Relaxed point defects in SrNb2O6 (P21/c)

Each is one defect in a periodic cell, named by the atoms that it adds and removes. Nearby atoms may have rearranged, and its site needn't be the most stable one. Unless it was free, the lattice is the bulk crystal's, which may come from another functional.

One interstitial H atom (HNb16O48Sr8, atomic moments summing to 0.9 μB), loosely relaxed in HSE06:
73
Lattice="7.717 -5.6007 0.0029 7.717 5.6007 0.0029 -0.0649 0 11.0457" pbc="T T T"
O 7.456 -4.025 0.26
O 4.113 1.563 0.272
O 7.44 1.567 0.279
O 11.807 1.561 0.272
Sr 1.909 0.196 0.406
Sr 9.627 0.204 0.429
O 5.773 -2.05 1.414
O 5.788 3.575 1.428
Nb 3.953 -2.618 1.583
Nb 7.731 -2.606 1.604
Nb 11.699 -2.622 1.593
O 9.634 2.593 1.63
Nb 7.748 2.944 1.593
O 9.646 -3.092 1.744
O 3.433 -0.787 2.304
O 8.065 -0.786 2.281
O 11.173 -0.8 2.335
O 8.084 4.84 2.324
H 9.625 -3.967 3.201
O 7.282 -3.578 3.187
O 4.262 2.001 3.187
O 7.306 2.032 3.193
O 11.967 2.007 3.191
Nb 7.578 -5.469 3.92
O 5.726 -0.259 3.885
O 13.474 -0.249 3.889
Nb 3.882 0.113 3.932
Nb 11.41 0.185 3.949
Nb 7.699 0.165 3.963
O 1.898 0.989 3.952
O 9.631 0.767 4.06
Sr 5.775 -2.618 5.129
Sr 5.763 2.98 5.122
O 3.512 -1.236 5.231
O 11.284 -1.242 5.242
O 8 4.378 5.217
O 7.957 -1.241 5.26
O 7.432 -4.385 5.787
O 4.079 1.211 5.801
O 7.417 1.219 5.83
O 11.813 1.224 5.801
Sr 9.623 -2.999 6.015
Sr 9.611 2.576 5.959
O 5.751 -0.787 6.934
O 13.486 -0.797 6.926
Nb 3.969 -0.202 7.115
Nb 7.756 -0.167 7.133
Nb 11.699 -0.201 7.107
O 9.624 0.182 7.148
Nb 7.755 5.441 7.116
O 1.892 0.198 7.15
O 3.41 -2.03 7.849
O 8.042 3.553 7.84
O 8.04 -2.05 7.866
O 11.148 -2.023 7.867
O 7.275 -4.851 8.705
O 7.28 0.747 8.73
O 4.205 0.774 8.712
O 11.934 0.777 8.706
O 5.712 -2.602 9.421
O 5.716 2.999 9.42
Nb 7.558 -2.968 9.476
Nb 3.628 2.599 9.482
Nb 7.564 2.647 9.452
Nb 11.341 2.598 9.474
O 9.572 -3.597 9.606
O 9.564 2.005 9.609
Sr 5.717 -0.217 10.637
Sr 13.432 -0.205 10.649
O 3.522 -1.571 10.751
O 7.928 -1.58 10.769
O 11.226 -1.578 10.778
O 7.908 4.023 10.757

One interstitial Mg atom (MgNb32O96Sr16, charge +2), loosely relaxed in r2SCAN:
145
Lattice="-7.6521 0 -11.0486 7.7819 0 -11.0428 7.717 -11.2014 0.0029" pbc="T T T"
O 5.919 -7.299 -20.715
O 2.078 -3.014 -20.441
O 3.589 -6.302 -19.767
O 0.525 -0.728 -19.768
O 4.487 -3.663 -19.009
O 4.415 -9.14 -18.944
O 7.395 -9.111 -18.927
O 5.923 -5.784 -18.306
Nb 7.736 -11.009 -18.166
O -1.838 -0.185 -18.214
Nb 3.745 -5.391 -18.089
O 9.727 -10.347 -17.984
O 2 -4.734 -17.978
Sr 5.885 -8.186 -17.017
O 3.695 -6.856 -16.851
O 0.363 -1.209 -16.86
O 3.688 -1.244 -16.865
O 8.104 -6.881 -16.823
O 4.232 -9.937 -16.289
O 7.535 -9.939 -16.28
O -0.183 -4.358 -16.295
O 4.235 -4.36 -16.299
Sr 2.023 -8.614 -16.145
Sr 9.751 -8.621 -16.113
Sr 2.009 -2.974 -16.132
O 5.907 -6.412 -15.153
O -1.823 -0.811 -15.145
Nb 0.205 -5.771 -15.017
Nb 4.127 -5.801 -14.967
O 2.052 -5.372 -14.956
Nb -3.599 -0.175 -14.999
Nb 4.117 -0.23 -14.983
Nb 0.16 -0.134 -14.982
O 9.744 -11.004 -14.938
Nb 7.889 -5.764 -14.918
O 0.488 -7.659 -14.27
O 3.527 -7.614 -14.238
O 8.215 -7.643 -14.221
O 0.464 -2.051 -14.234
O 3.512 -2.049 -14.237
O 7.391 -10.452 -13.352
O 12.056 -10.47 -13.356
O 4.363 -10.421 -13.367
O -0.27 -4.834 -13.4
O 4.361 -4.827 -13.36
O 7.401 -4.858 -13.329
Nb 0.019 -8.6 -12.667
O 5.849 -8.18 -12.665
Nb -3.932 -3.014 -12.652
Nb -0.017 -2.976 -12.664
O -1.872 -2.584 -12.678
O 5.848 -2.585 -12.663
Nb 3.778 -8.591 -12.62
Nb 7.707 -8.559 -12.615
Nb 11.477 -8.627 -12.647
Nb 3.758 -3.003 -12.608
Nb 7.708 -2.949 -12.615
O 1.992 -9.231 -12.477
O 9.7 -9.239 -12.465
O 1.964 -3.615 -12.421
Sr -1.869 -5.92 -11.873
Sr -1.855 -0.189 -11.462
Sr 5.858 -0.194 -11.464
O 0.329 -7.163 -11.389
O 11.374 -7.155 -11.382
Sr 5.859 -5.794 -11.438
O 3.655 -7.152 -11.328
O 8.06 -7.156 -11.318
O -4.066 -1.579 -11.312
O 0.341 -1.608 -11.303
O 3.652 -1.552 -11.326
O 8.065 -1.552 -11.318
O -0.242 -9.607 -10.755
O 11.953 -9.602 -10.75
O 4.188 -4.032 -10.752
O 4.185 -9.633 -10.747
O 7.527 -9.627 -10.736
O -3.356 -4.097 -10.663
O 7.518 -4.021 -10.743
Sr 1.97 -10.96 -10.617
Sr 9.728 -10.972 -10.608
Sr 1.962 -5.402 -10.624
Sr 9.739 -5.39 -10.611
O -0.401 -4.104 -10.642
O 5.868 -7.572 -9.61
O 5.873 -1.969 -9.619
O -1.874 -1.947 -9.581
Nb 0.117 -8.188 -9.481
Nb 4.085 -8.185 -9.462
Nb 11.827 -8.14 -9.492
Nb 0.175 -2.576 -9.463
Nb 4.093 -2.581 -9.468
Nb -3.692 -2.49 -9.494
O 1.972 -8.551 -9.428
O 9.754 -8.536 -9.419
Nb 7.875 -8.215 -9.44
O 1.996 -3.031 -9.408
Nb 7.858 -2.621 -9.442
Mg -1.874 -4.782 -9.091
O 0.452 -6.29 -8.721
O 3.486 -6.345 -8.727
O 8.173 -6.31 -8.723
O 3.487 -0.763 -8.723
O -4.252 -0.719 -8.716
O 0.461 -0.731 -8.716
O -0.463 -3.632 -7.956
O 4.316 -9.143 -7.832
O 7.379 -9.119 -7.829
O 4.334 -3.558 -7.848
O 7.349 -3.527 -7.837
O 5.8 -5.818 -7.161
O -1.903 -0.191 -7.162
Nb 3.728 -10.963 -7.072
Nb 7.668 -11.016 -7.093
Nb 11.457 -10.975 -7.109
Nb 3.764 -5.378 -7.126
Nb 7.655 -5.415 -7.124
O 9.675 -10.358 -6.957
Nb 0.079 -5.466 -7.024
O 1.955 -4.729 -6.944
Sr -1.885 -2.599 -5.976
Sr 5.827 -8.196 -5.923
Sr 5.824 -2.567 -5.941
O 3.611 -6.825 -5.825
O 8.027 -6.822 -5.819
O 0.309 -1.244 -5.822
O 3.625 -1.215 -5.815
O 4.166 -4.348 -5.259
O 4.164 -9.967 -5.223
O 7.476 -9.975 -5.23
O -0.232 -4.379 -5.236
Sr 1.974 -2.984 -5.083
O 5.83 -6.399 -4.06
O -1.884 -0.843 -4.107
Nb 4.03 -5.808 -3.995
O 9.69 -10.997 -3.897
O 1.963 -5.378 -3.894
Nb 0.115 -0.188 -3.93
O 3.469 -7.635 -3.214
O 0.433 -2.076 -3.2
O 3.466 -2.023 -3.181
O 4.245 -4.802 -2.376
O 7.353 -10.503 -2.307
O 5.792 -8.269 -1.693
O 1.942 -3.612 -1.379

One interstitial Mg atom (MgNb16O48Sr8, charge +2), loosely relaxed in HSE06:
73
Lattice="7.717 -5.6007 0.0029 7.717 5.6007 0.0029 -0.0649 0 11.0457" pbc="T T T"
O 7.431 -4.022 0.31
O 11.858 1.593 0.306
Sr 1.951 0.21 0.441
Sr 9.597 0.203 0.433
O 4.269 1.507 0.383
O 7.273 1.509 0.41
O 5.788 -1.762 1.392
Nb 11.674 -2.498 1.549
O 5.761 3.621 1.474
O 9.626 -2.946 1.631
Nb 4.047 -2.564 1.56
Nb 7.764 -2.617 1.582
O 9.662 2.66 1.621
Nb 7.833 3.029 1.586
Mg 5.777 0.837 1.963
O 3.465 -0.73 2.329
O 8.084 -0.716 2.341
O 11.13 -0.73 2.353
O 8.072 4.862 2.354
O 4.317 1.921 3.066
O 7.216 1.957 3.079
O 7.273 -3.537 3.169
O 11.975 2.052 3.159
O 5.793 -0.161 3.795
O 13.441 -0.178 3.902
Nb 7.572 -5.418 3.955
Nb 7.725 0.128 4.012
Nb 3.604 0.197 3.981
Nb 11.411 0.227 3.968
O 1.863 0.828 4.101
O 9.602 0.851 4.111
Sr 5.751 -2.596 5.1
Sr 5.757 2.982 5.09
O 3.573 -1.257 5.237
O 11.27 -1.222 5.23
O 7.927 4.369 5.225
O 7.948 -1.278 5.269
O 7.407 -4.375 5.807
O 4.08 1.218 5.77
O 7.43 1.202 5.8
O 11.804 1.236 5.813
Sr 9.614 -3.016 5.99
Sr 9.603 2.606 5.982
O 13.475 -0.81 6.943
O 5.756 -0.786 6.993
Nb 3.964 -0.226 7.073
Nb 7.786 -0.182 7.135
Nb 11.712 -0.202 7.103
O 1.89 0.157 7.113
O 9.618 0.176 7.137
Nb 7.751 5.432 7.112
O 8.056 -2.05 7.877
O 3.411 -2.031 7.871
O 11.125 -2.035 7.879
O 8.028 3.537 7.874
O 7.318 -4.898 8.736
O 11.887 0.739 8.728
O 4.161 0.795 8.662
O 7.32 0.765 8.715
O 5.725 -2.708 9.396
Nb 3.651 2.583 9.445
Nb 7.554 2.631 9.448
O 5.709 2.983 9.427
Nb 7.592 -3.005 9.462
Nb 11.325 2.569 9.471
O 9.597 -3.617 9.669
O 9.542 1.991 9.675
Sr 5.706 -0.337 10.226
Sr 13.438 -0.189 10.627
O 3.529 -1.576 10.73
O 7.899 -1.585 10.736
O 11.241 -1.6 10.789
O 7.901 3.985 10.8

One interstitial Mg atom (MgNb16O48Sr8, charge +1, atomic moments summing to 0.9 μB), loosely relaxed in HSE06:
73
Lattice="7.717 -5.6007 0.0029 7.717 5.6007 0.0029 -0.0649 0 11.0457" pbc="T T T"
O 7.425 -4.023 0.31
O 4.313 1.405 0.342
O 11.854 1.6 0.309
O 7.283 1.507 0.395
Sr 1.951 0.187 0.451
Sr 9.603 0.235 0.472
Nb 11.649 -2.493 1.424
O 5.787 -1.766 1.387
O 5.758 3.603 1.417
O 9.623 -2.983 1.593
Nb 7.767 -2.615 1.582
Nb 4.05 -2.549 1.571
O 9.645 2.651 1.615
Nb 7.819 3.027 1.576
Mg 5.74 0.873 1.953
O 3.429 -0.762 2.341
O 8.107 -0.738 2.344
O 11.118 -0.758 2.425
O 8.058 4.863 2.351
O 4.316 1.885 3.056
O 7.21 1.954 3.068
O 7.265 -3.533 3.164
O 11.967 2.048 3.156
O 5.806 -0.18 3.774
O 13.442 -0.169 3.913
Nb 7.571 -5.418 3.959
Nb 7.713 0.12 4.006
Nb 11.396 0.222 3.986
Nb 3.597 0.254 3.957
O 1.843 0.85 4.103
O 9.584 0.862 4.118
Sr 5.732 2.984 5.041
Sr 5.728 -2.606 5.1
O 3.583 -1.24 5.22
O 7.926 4.363 5.216
O 7.952 -1.282 5.271
O 11.264 -1.241 5.257
O 7.406 -4.374 5.813
O 4.079 1.227 5.753
O 7.418 1.201 5.79
O 11.794 1.214 5.84
Sr 9.633 -3.013 6.049
Sr 9.624 2.608 5.978
O 13.491 -0.824 6.944
O 5.766 -0.808 6.983
Nb 11.705 -0.259 7.135
Nb 3.968 -0.232 7.057
Nb 7.779 -0.181 7.125
O 1.887 0.14 7.101
O 9.606 0.176 7.143
Nb 7.743 5.426 7.108
O 3.419 -2.033 7.88
O 8.061 -2.047 7.891
O 11.138 -2.024 7.935
O 8.035 3.531 7.873
O 4.178 0.83 8.587
O 7.333 -4.894 8.733
O 7.309 0.774 8.702
O 11.906 0.752 8.723
O 5.735 -2.71 9.402
Nb 7.563 2.627 9.45
Nb 7.604 -3.002 9.474
Nb 11.331 2.557 9.474
O 5.722 2.999 9.464
Nb 3.674 2.571 9.582
O 9.602 -3.62 9.711
O 9.545 1.985 9.672
Sr 5.696 -0.338 10.204
Sr 13.438 -0.171 10.622
O 3.529 -1.576 10.726
O 7.903 -1.578 10.744
O 11.222 -1.421 10.748
O 7.918 3.992 10.791

One interstitial Zn atom (Nb32O96Sr16Zn, charge +2), loosely relaxed in r2SCAN:
145
Lattice="-7.6521 0 -11.0486 7.7819 0 -11.0428 7.717 -11.2014 0.0029" pbc="T T T"
O 5.936 -7.592 -20.656
O 2.112 -2.975 -20.464
O 3.56 -6.374 -19.767
O 0.554 -0.737 -19.763
O 4.411 -9.167 -18.887
O 7.433 -9.154 -18.873
O 4.433 -3.544 -18.945
Nb 7.862 -11.009 -18.154
O 5.897 -5.789 -18.208
Nb 3.832 -5.389 -18.157
O -1.79 -0.239 -18.208
O 9.763 -10.372 -17.975
O 2.045 -4.765 -18.004
Sr 5.915 -8.173 -16.985
O 3.713 -6.822 -16.858
O 8.101 -6.815 -16.854
O 0.4 -1.237 -16.85
O 3.732 -1.244 -16.855
O 4.27 -9.962 -16.301
O 7.56 -9.974 -16.283
O -0.151 -4.378 -16.266
O 4.253 -4.34 -16.292
Sr 9.762 -8.593 -16.152
Sr 2.082 -8.582 -16.091
Sr 2.052 -3.019 -16.148
O 5.917 -6.416 -15.143
O -1.806 -0.811 -15.083
Nb 0.202 -5.784 -14.959
Nb 4.14 -5.775 -14.991
Nb 7.893 -5.727 -14.986
Nb -3.616 -0.214 -15.04
Nb 0.217 -0.188 -15.002
Nb 4.14 -0.206 -14.972
O 9.782 -10.992 -14.947
O 2.06 -5.389 -14.937
O 0.503 -7.675 -14.238
O 8.204 -7.663 -14.25
O 3.548 -7.603 -14.228
O 0.505 -2.07 -14.25
O 3.537 -2.029 -14.234
O 4.29 -10.386 -13.444
O 7.467 -10.45 -13.377
O 12.084 -10.443 -13.35
O 4.382 -4.821 -13.361
O -0.285 -4.901 -13.338
O 7.401 -4.881 -13.338
Nb 7.722 -8.576 -12.7
O 5.86 -8.228 -12.67
Nb -3.958 -3.05 -12.653
O -1.855 -2.674 -12.722
O 5.863 -2.594 -12.655
Nb -0.012 -8.552 -12.615
Nb 3.765 -8.587 -12.624
Nb 11.477 -8.622 -12.609
Nb 0.018 -3 -12.646
Nb 3.78 -3.004 -12.62
Nb 7.709 -2.995 -12.59
O 1.99 -9.209 -12.45
O 9.684 -9.241 -12.409
O 1.999 -3.636 -12.448
Sr -1.918 -0.297 -11.909
Sr -1.857 -5.812 -11.457
Sr 5.866 -5.826 -11.447
O -4.07 -1.574 -11.386
O 0.329 -1.569 -11.354
Sr 5.865 -0.205 -11.432
O 8.054 -7.285 -11.28
O 0.343 -7.161 -11.317
O 3.668 -7.158 -11.313
O 11.373 -7.171 -11.32
O 3.675 -1.569 -11.317
O 8.071 -1.582 -11.307
O -3.474 -4.02 -10.75
O 4.251 -9.672 -10.748
O -0.2 -9.634 -10.745
O 11.912 -9.649 -10.746
O 7.531 -4.053 -10.723
O -0.232 -4.023 -10.735
O 4.207 -4.048 -10.735
Sr 2.01 -10.996 -10.64
Sr 9.706 -11.019 -10.605
Sr 1.999 -5.398 -10.604
Sr 9.722 -5.422 -10.604
O 7.291 -9.837 -10.507
O -1.862 -1.694 -9.672
O 5.869 -7.571 -9.582
O 5.893 -1.978 -9.599
Nb 4.082 -8.195 -9.473
Nb 11.804 -8.196 -9.467
Nb -3.647 -2.568 -9.498
Nb 0.155 -2.619 -9.469
Nb 4.111 -2.605 -9.46
O 9.707 -8.653 -9.412
O 2.013 -8.62 -9.406
Nb 0.153 -8.24 -9.443
Nb 7.86 -8.23 -9.405
O 1.996 -2.964 -9.412
Nb 7.875 -2.636 -9.429
Zn 6.315 -10.974 -9.141
O 3.502 -6.369 -8.71
O 8.186 -6.367 -8.697
O 0.465 -6.342 -8.725
O 3.511 -0.756 -8.723
O -4.22 -0.735 -8.719
O 0.437 -0.7 -8.661
O 4.344 -9.171 -7.854
O -0.372 -3.52 -7.872
O 7.379 -9.164 -7.791
O 4.335 -3.562 -7.833
O 7.399 -3.532 -7.821
O -1.858 -0.141 -7.249
Nb 3.805 -11.006 -7.083
Nb 11.662 -11.025 -7.131
O 5.84 -5.795 -7.141
Nb -0.017 -5.421 -7.126
Nb 3.756 -5.399 -7.097
Nb 7.703 -5.437 -7.081
O 1.965 -4.767 -6.954
Nb 7.956 -10.978 -6.908
O 9.748 -10.362 -6.891
Sr -1.868 -2.58 -5.981
Sr 5.848 -8.206 -5.937
Sr 5.855 -2.619 -5.907
O 3.64 -6.849 -5.807
O 8.054 -6.847 -5.796
O 0.34 -1.28 -5.756
O 3.652 -1.243 -5.821
O 4.191 -9.969 -5.226
O 7.505 -9.986 -5.184
O 4.179 -4.376 -5.219
O -0.228 -4.336 -5.236
Sr 2.001 -3.033 -5.088
O 5.852 -6.437 -4.091
O -1.855 -0.827 -4.094
O 9.689 -11.005 -3.887
Nb 4.069 -5.834 -3.94
O 1.973 -5.4 -3.888
Nb 0.12 -0.216 -3.82
O 3.451 -7.658 -3.188
O 0.459 -2.073 -3.157
O 3.48 -2.052 -3.207
O 7.346 -10.483 -2.254
O 4.286 -4.88 -2.305
O 5.78 -8.2 -1.623
O 1.923 -3.669 -1.404

One interstitial Zn atom (Nb16O48Sr8Zn, charge +2), loosely relaxed in HSE06:
73
Lattice="7.717 -5.6007 0.0029 7.717 5.6007 0.0029 -0.0649 0 11.0457" pbc="T T T"
O 11.875 1.523 0.28
O 4.161 1.577 0.272
O 7.424 1.556 0.29
Sr 1.925 0.155 0.425
Sr 9.647 0.165 0.377
O 7.245 -4.238 0.517
O 5.807 -2.006 1.436
O 5.769 3.862 1.367
Nb 4.032 -2.609 1.528
Nb 11.717 -2.597 1.531
O 9.661 -2.994 1.583
Nb 7.8 -2.645 1.605
O 9.627 2.638 1.6
Nb 7.801 2.946 1.568
Zn 13.978 0.205 1.882
O 3.46 -0.779 2.325
O 8.102 -0.79 2.329
O 11.137 -0.768 2.307
O 8.071 4.865 2.378
O 4.281 2.034 3.113
O 7.294 2.03 3.148
O 11.967 2.006 3.134
O 7.345 -3.6 3.201
O 13.498 -0.13 3.78
O 5.798 -0.201 3.87
Nb 3.915 0.144 3.902
Nb 7.772 0.174 3.933
Nb 11.485 0.171 3.909
Nb 7.931 -5.386 4.094
O 1.977 0.815 4.114
O 9.633 0.802 4.072
Sr 5.802 -2.637 5.086
Sr 5.804 3.002 5.064
O 11.339 -1.251 5.201
O 3.608 -1.237 5.207
O 7.976 -1.238 5.211
O 7.99 4.325 5.271
O 7.468 -4.408 5.81
O 4.142 1.223 5.781
O 7.446 1.224 5.786
O 11.826 1.215 5.761
Sr 9.676 2.569 5.944
Sr 9.675 -2.991 5.956
O 5.793 -0.82 6.923
O 13.5 -0.785 6.988
Nb 11.697 -0.217 7.037
Nb 4.02 -0.204 7.066
Nb 7.76 -0.155 7.092
O 9.621 0.134 7.091
O 1.925 0.174 7.119
Nb 7.818 5.368 7.158
O 8.049 -2.08 7.836
O 3.421 -2.023 7.841
O 11.143 -2.048 7.848
O 8.079 3.529 7.865
O 11.855 0.81 8.615
O 7.348 -4.873 8.725
O 4.196 0.735 8.697
O 7.327 0.69 8.73
Nb 7.572 -2.986 9.381
O 5.725 -2.677 9.404
Nb 3.602 2.544 9.431
Nb 11.339 2.604 9.435
O 5.724 2.895 9.371
Nb 7.575 2.588 9.465
O 9.577 1.987 9.637
O 9.546 -3.653 9.658
Sr 13.353 -0.314 10.16
Sr 5.726 -0.228 10.602
O 11.23 -1.6 10.7
O 7.882 4.005 10.739
O 7.902 -1.711 10.788
O 3.548 -1.585 10.754

One interstitial Zn atom (Nb16O48Sr8Zn, charge +1, atomic moments summing to 0.9 μB), loosely relaxed in HSE06:
73
Lattice="7.717 -5.6007 0.0029 7.717 5.6007 0.0029 -0.0649 0 11.0457" pbc="T T T"
O 11.88 1.526 0.267
O 4.16 1.572 0.272
O 7.434 1.557 0.303
Sr 1.917 0.167 0.433
Sr 9.635 0.158 0.37
O 7.247 -4.259 0.508
O 5.803 -1.999 1.427
O 5.762 3.852 1.371
Nb 4.032 -2.618 1.517
Nb 11.719 -2.594 1.525
O 9.666 -2.992 1.575
Nb 7.795 -2.649 1.586
O 9.654 2.593 1.606
Nb 7.834 2.966 1.596
Zn 14.068 0.165 1.922
O 3.458 -0.782 2.323
O 8.097 -0.782 2.322
O 11.135 -0.765 2.307
O 8.095 4.813 2.388
O 4.279 2.034 3.11
O 11.963 2.011 3.133
O 7.331 -3.592 3.161
O 7.29 2.02 3.153
O 13.49 -0.131 3.804
O 5.786 -0.194 3.871
Nb 3.893 0.15 3.897
Nb 7.765 0.177 3.922
Nb 11.486 0.177 3.904
O 1.983 0.844 4.123
O 9.628 0.801 4.077
Nb 7.919 -5.341 4.194
Sr 5.781 -2.61 5.043
Sr 5.79 2.99 5.048
O 3.594 -1.234 5.201
O 7.967 -1.237 5.201
O 11.328 -1.248 5.197
O 7.932 4.229 5.295
O 7.388 -4.292 5.847
O 4.146 1.227 5.785
O 7.435 1.219 5.792
O 11.818 1.22 5.759
Sr 9.667 -2.966 5.965
Sr 9.656 2.558 5.964
O 5.79 -0.828 6.915
O 13.49 -0.791 6.968
Nb 11.706 -0.217 7.034
Nb 7.842 5.368 7.036
Nb 4.019 -0.2 7.063
Nb 7.753 -0.158 7.091
O 9.615 0.129 7.084
O 1.946 0.188 7.085
O 8.05 -2.081 7.825
O 3.415 -2.019 7.84
O 11.145 -2.047 7.846
O 8.095 3.538 7.927
O 11.854 0.807 8.614
O 7.355 -4.875 8.708
O 4.208 0.732 8.695
O 7.326 0.691 8.728
Nb 7.564 -3.034 9.341
O 5.716 -2.672 9.396
Nb 3.616 2.549 9.431
Nb 11.345 2.603 9.433
O 5.721 2.902 9.382
Nb 7.583 2.594 9.482
O 9.561 -3.646 9.649
O 9.586 1.975 9.641
Sr 13.381 -0.3 10.163
Sr 5.744 -0.229 10.604
O 11.236 -1.593 10.696
O 7.895 -1.737 10.768
O 3.54 -1.583 10.752
O 7.896 4.009 10.766

One interstitial Al atom (AlNb16O48Sr8, charge +3), loosely relaxed in r2SCAN:
73
Lattice="7.717 -5.6007 0.0029 7.717 5.6007 0.0029 -0.0649 0 11.0457" pbc="T T T"
O 7.389 -4.002 0.243
O 4.16 1.607 0.257
O 7.444 1.575 0.341
O 11.834 1.57 0.36
Sr 9.624 0.219 0.455
O 5.783 -1.977 1.493
O 5.788 3.63 1.496
Nb 7.632 -2.657 1.572
Nb 3.897 -2.565 1.605
Nb 11.709 -2.635 1.591
Nb 7.74 3.015 1.593
O 9.628 -3.41 1.653
O 9.642 2.658 1.703
Al 1.921 0.517 2.237
O 3.348 -0.568 2.278
O 8.203 5.042 2.258
O 8.175 -0.822 2.36
O 11.067 -0.827 2.363
O 7.284 -3.581 3.205
O 4.251 2.023 3.227
O 7.291 2.042 3.19
O 11.969 2.044 3.206
O 5.787 -0.281 3.872
O 13.448 -0.29 3.855
Nb 7.788 0.189 3.926
Nb 11.432 0.186 3.929
O 1.909 0.744 4.014
Nb 7.54 -5.437 4.059
Nb 3.97 0.176 4.097
O 9.618 0.863 4.1
Sr 5.794 -2.594 5.125
Sr 5.756 2.988 5.131
O 7.987 -1.214 5.246
O 11.266 -1.216 5.244
O 3.587 -1.275 5.293
O 7.944 4.328 5.263
O 7.416 -4.373 5.772
O 4.093 1.223 5.809
O 7.418 1.23 5.81
O 11.835 1.238 5.809
Sr 9.627 -3.024 5.926
Sr 9.628 2.599 6.002
O 13.495 -0.808 6.944
O 5.763 -0.791 6.966
Nb 7.78 -0.16 7.121
Nb 11.673 -0.191 7.106
Nb 7.687 5.407 7.135
Nb 3.99 -0.248 7.168
O 1.872 0.201 7.201
O 9.638 0.253 7.193
O 8.047 -2.047 7.8
O 11.145 -2.019 7.815
O 3.332 -1.967 7.975
O 8.126 3.608 7.963
O 7.327 -4.865 8.759
O 4.118 0.747 8.782
O 7.257 0.71 8.767
O 11.976 0.73 8.768
O 5.709 -2.565 9.387
O 5.708 3.017 9.392
Nb 7.576 -2.897 9.457
Nb 11.414 2.505 9.521
Nb 7.543 2.559 9.48
Nb 3.664 2.687 9.486
O 9.562 -3.46 9.566
O 9.581 2.022 9.67
Sr 1.861 -0.214 9.818
Sr 5.696 -0.201 10.694
Sr 13.449 -0.205 10.694
O 3.577 -1.594 10.799
O 7.922 -1.548 10.801
O 11.22 -1.53 10.814
O 7.86 4.006 10.79

One interstitial Al atom (AlNb16O48Sr8, charge +1), loosely relaxed in r2SCAN:
73
Lattice="7.717 -5.6007 0.0029 7.717 5.6007 0.0029 -0.0649 0 11.0457" pbc="T T T"
O 7.376 -3.995 0.279
O 11.922 1.521 0.338
O 7.49 1.553 0.26
Sr 9.665 0.165 0.431
Sr 1.961 0.199 0.47
O 4.54 1.148 0.814
O 5.713 -1.635 1.378
O 5.792 3.549 1.434
O 9.619 -3.01 1.621
Nb 3.827 -2.685 1.589
Nb 7.739 -2.581 1.591
Nb 7.663 3.014 1.554
Nb 11.633 -2.585 1.682
O 9.679 2.595 1.659
Al 5.108 -0.081 1.982
O 11.209 -0.773 2.339
O 8.044 -0.702 2.291
O 8.089 4.89 2.299
O 3.464 -0.696 2.438
O 7.222 -3.506 3.179
O 7.311 2.128 3.229
O 12.009 2.092 3.245
O 4.131 2.123 3.357
O 5.662 -0.049 3.669
Nb 7.591 -5.411 3.904
O 13.455 -0.232 3.869
Nb 7.763 0.295 3.931
Nb 11.494 0.233 3.976
O 9.61 0.819 4.02
Nb 3.558 0.327 4.217
O 1.8 0.916 4.156
Sr 5.723 -2.533 5.106
Sr 5.726 3.031 5.134
O 7.868 -1.204 5.196
O 7.937 4.401 5.224
O 3.497 -1.242 5.323
O 11.247 -1.195 5.252
O 7.332 -4.334 5.82
O 7.364 1.255 5.778
O 11.808 1.29 5.843
O 4.061 1.247 5.898
Sr 9.52 -2.933 5.98
Sr 9.538 2.588 5.954
O 13.428 -0.818 6.951
O 5.687 -0.747 7.036
Nb 7.566 -0.205 7.056
Nb 11.498 -0.114 7.111
O 9.59 0.185 7.104
Nb 7.521 5.424 7.093
Nb 3.706 -0.265 7.227
O 1.849 0.235 7.165
O 11.108 -2.067 7.807
O 8.078 3.573 7.836
O 3.373 -2.093 7.876
O 8.041 -2.051 7.854
O 7.364 0.807 8.65
O 7.265 -4.878 8.752
O 4.114 0.717 8.83
O 11.901 0.665 8.808
Nb 3.852 2.633 9.343
O 5.739 -2.653 9.374
O 5.741 2.936 9.426
Nb 7.818 -3.051 9.476
Nb 7.829 2.61 9.463
Nb 11.586 2.572 9.509
O 9.638 -3.64 9.695
O 9.629 1.969 9.653
Sr 5.87 -0.267 10.212
Sr 13.486 -0.257 10.643
O 7.964 -1.568 10.729
O 11.273 -1.763 10.828
O 3.519 -1.61 10.772
O 7.97 4.056 10.769

One interstitial Al atom (AlNb16O48Sr8, charge +2, atomic moments summing to 0.9 μB), loosely relaxed in r2SCAN:
73
Lattice="7.717 -5.6007 0.0029 7.717 5.6007 0.0029 -0.0649 0 11.0457" pbc="T T T"
O 7.395 -4.002 0.277
O 11.905 1.527 0.334
O 7.493 1.555 0.279
Sr 9.671 0.157 0.408
Sr 1.963 0.19 0.466
O 4.564 1.151 0.841
O 5.729 -1.651 1.391
O 5.788 3.595 1.433
O 9.626 -3.026 1.622
Nb 3.813 -2.684 1.587
Nb 7.741 -2.6 1.585
Nb 7.628 3.012 1.56
Nb 11.629 -2.617 1.686
O 9.671 2.622 1.653
Al 5.135 -0.094 1.998
O 11.184 -0.786 2.341
O 8.076 -0.71 2.303
O 8.107 4.881 2.314
O 3.487 -0.704 2.446
O 7.221 -3.516 3.172
O 7.293 2.105 3.206
O 12.008 2.07 3.218
O 4.137 2.127 3.369
O 5.682 -0.042 3.683
Nb 7.58 -5.418 3.907
O 13.443 -0.234 3.865
Nb 7.778 0.268 3.927
Nb 11.479 0.21 3.958
O 9.605 0.857 4.044
Nb 3.554 0.326 4.218
O 1.8 0.902 4.156
Sr 5.713 -2.543 5.098
Sr 5.723 3.023 5.148
O 7.861 -1.208 5.2
O 11.24 -1.199 5.246
O 7.923 4.398 5.229
O 3.507 -1.236 5.325
O 7.339 -4.335 5.809
O 7.373 1.256 5.778
O 11.798 1.287 5.831
O 4.057 1.247 5.904
Sr 9.518 -2.928 5.975
Sr 9.541 2.599 5.953
O 5.692 -0.761 7.035
O 13.417 -0.802 6.958
Nb 7.542 -0.195 7.061
Nb 11.485 -0.107 7.106
O 9.583 0.184 7.104
Nb 7.506 5.428 7.087
Nb 3.691 -0.246 7.229
O 1.851 0.236 7.167
O 11.112 -2.058 7.802
O 8.081 3.587 7.843
O 3.364 -2.081 7.877
O 8.053 -2.037 7.859
O 7.349 0.823 8.646
O 7.268 -4.867 8.743
O 4.12 0.719 8.832
O 11.89 0.68 8.797
Nb 3.862 2.641 9.335
O 5.742 -2.663 9.381
O 5.746 2.928 9.418
Nb 7.838 -3.049 9.47
Nb 7.847 2.627 9.46
Nb 11.595 2.589 9.498
O 9.647 -3.648 9.686
O 9.625 1.969 9.659
Sr 5.874 -0.267 10.22
Sr 13.478 -0.237 10.633
O 7.963 -1.574 10.732
O 11.276 -1.78 10.827
O 3.539 -1.599 10.774
O 7.949 4.061 10.77
